Relaxed point defects in SrGeN2 (P21/c)

Each is one defect in a periodic cell, named by the atoms that it adds and removes. Nearby atoms may have rearranged, and its site needn't be the most stable one. Unless it was free, the lattice is the bulk crystal's, which may come from another functional.

Ge in place of one N atom (Ge13N23Sr12, charge -2, atomic moments summing to 0.5 μB), loosely relaxed in r2SCAN+rVV10:
48
Lattice="-8.0474 0 5.0399 2.1294 7.811 -5.1595 -3.7887 -7.811 -5.2791" pbc="T T T"
Sr -1.459 0.772 -8.832
Sr -4.081 -0.854 -7.148
Ge -7.165 -1.097 -5.911
N -7.959 0.619 -5.809
Ge -2.361 1.012 -5.724
N -5.298 -5.425 -5.444
N -8.054 -2.476 -5.138
N -5.538 -0.598 -5.057
N -2.178 -2.537 -5.014
Ge -6.324 1.143 -4.954
N -2.043 5.213 -4.782
Ge -0.301 1.267 -4.659
Sr -5.009 -3.061 -4.6
Sr 0.697 4.408 -4.172
N -9.018 -4.427 -3.279
Ge -8.191 -2.73 -3.332
Sr -3.808 0.726 -3.258
N -2.915 -4.619 -3.214
Ge -2.243 -2.83 -3.206
N -6.827 -6.532 -3.081
N -6.333 1.401 -3.126
Ge -2.344 4.913 -2.974
N 0.061 1.842 -2.908
N -3.194 3.25 -2.891
N -6.569 -3.282 -2.48
N -8.931 -1.304 -2.475
N -3.317 6.388 -2.443
Ge -7.455 -4.987 -2.333
N -3.468 -1.714 -2.344
Ge -7.293 2.737 -2.322
N -6.595 4.566 -2.337
Ge -1.527 2.509 -2.078
N -0.81 4.457 -2.003
Sr -6.343 -0.68 -1.754
Sr -4.557 -4.124 -1.396
Sr -10.532 -4.716 -1.163
Sr -4.661 3.147 -0.855
Ge -9.315 -1.075 -0.635
N -7.817 -5.135 -0.544
Ge -3.365 -1.227 -0.534
N -4.167 0.509 -0.548
N -7.096 2.332 -0.529
N -1.761 -0.705 0.357
N -7.729 -0.636 0.401
Ge -2.595 1.037 0.424
Sr -7.152 -3.181 0.822
Sr -5.645 0.787 1.579
Sr -8.257 -0.638 3.249

Ge in place of one Sr atom (Ge13N24Sr11, charge +2), loosely relaxed in r2SCAN+rVV10:
48
Lattice="-8.0474 0 5.0399 2.1294 7.811 -5.1595 -3.7887 -7.811 -5.2791" pbc="T T T"
Sr -3.912 -0.665 -6.929
Sr -2.405 3.066 -6.314
Ge -7.177 -1.158 -5.884
N -2.084 0.67 -5.455
N -8.161 0.491 -5.39
N -2.1 -2.498 -5.077
N -8.537 -2.182 -4.986
N -1.971 5.32 -4.985
N -5.64 -0.685 -4.936
Ge -6.415 1.048 -4.687
N 0.69 7.35 -4.698
Ge -0.438 1.197 -4.636
Sr -4.907 -3.086 -4.373
Ge -9.362 -0.518 -4.31
Sr 0.69 4.48 -4.244
Sr -3.596 0.865 -3.43
N -9.111 -4.479 -3.196
N -3.013 -4.52 -3.172
Ge -8.28 -2.817 -3.196
Ge -2.151 -2.829 -3.228
Ge -2.308 5.124 -3.157
N -3.077 3.367 -3.141
N -6.699 -6.469 -3.013
N -6.217 1.419 -2.92
N -0.402 1.607 -2.816
N -9.065 -1.209 -2.545
N -2.922 -1.345 -2.425
N -6.518 4.45 -2.409
N -3.444 6.409 -2.411
N -6.683 -3.3 -2.33
Ge -7.386 2.714 -2.331
Ge -7.53 -5.056 -2.249
Ge -1.513 2.917 -2.121
N -0.776 4.695 -2.129
Sr -6.182 -0.754 -1.76
Sr -10.612 -4.807 -0.984
Sr -4.628 3.256 -1.028
Ge -3.233 -1.113 -0.64
Ge -9.288 -0.998 -0.618
N -7.89 -5.354 -0.478
N -3.94 0.595 -0.513
N -7.537 2.457 -0.51
N -1.826 2.728 -0.308
N -7.69 -0.58 0.303
Ge -2.424 1.216 0.502
Sr -7.184 -3.251 0.668
Sr -5.591 0.8 1.444
Sr -8.264 -0.794 3.046

Ge in place of one Sr atom (Ge13N24Sr11, charge +1, atomic moments summing to 0.7 μB), loosely relaxed in r2SCAN+rVV10:
48
Lattice="-8.0474 0 5.0399 2.1294 7.811 -5.1595 -3.7887 -7.811 -5.2791" pbc="T T T"
Sr -3.864 -0.674 -6.959
Sr -2.416 3.043 -6.305
Ge -7.179 -1.148 -5.885
N -8.069 0.537 -5.569
N -2.072 0.643 -5.425
N -2.086 -2.518 -5.024
N -8.56 -2.08 -4.958
N -5.603 -0.673 -4.974
Ge -6.381 1.074 -4.767
Ge -0.429 1.181 -4.614
Sr -4.895 -3.081 -4.384
Sr 0.727 4.537 -4.291
Ge -9.381 -0.277 -4.213
Sr -3.617 0.845 -3.43
N -9.091 -4.469 -3.227
N -3.021 -4.528 -3.153
Ge -8.276 -2.781 -3.217
Ge -2.171 -2.833 -3.184
Ge -2.298 5.089 -3.164
N -3.068 3.332 -3.13
N -6.728 -6.492 -3.026
N -6.243 1.413 -2.974
N -0.401 1.579 -2.794
N -9.044 -1.264 -2.456
N -6.65 -3.299 -2.398
N -3.019 -1.375 -2.428
N -6.535 4.446 -2.362
N -3.452 6.334 -2.407
Ge -7.506 -5.034 -2.283
Ge -7.394 2.694 -2.332
N -0.745 4.663 -2.155
Ge -1.51 2.891 -2.112
Sr -6.194 -0.748 -1.763
Sr -10.589 -4.777 -1.013
Sr -4.618 3.267 -1.002
Ge -3.255 -1.11 -0.624
Ge -9.264 -1.031 -0.58
N -7.783 -5.311 -0.489
N -4.018 0.602 -0.526
N -7.541 2.448 -0.502
N -1.841 2.712 -0.301
N -4.167 -2.496 0.163
N -7.671 -0.586 0.347
N -1.55 -0.517 0.384
Ge -2.47 1.187 0.479
Sr -7.175 -3.226 0.718
Sr -5.601 0.768 1.504
Sr -8.258 -0.806 3.121
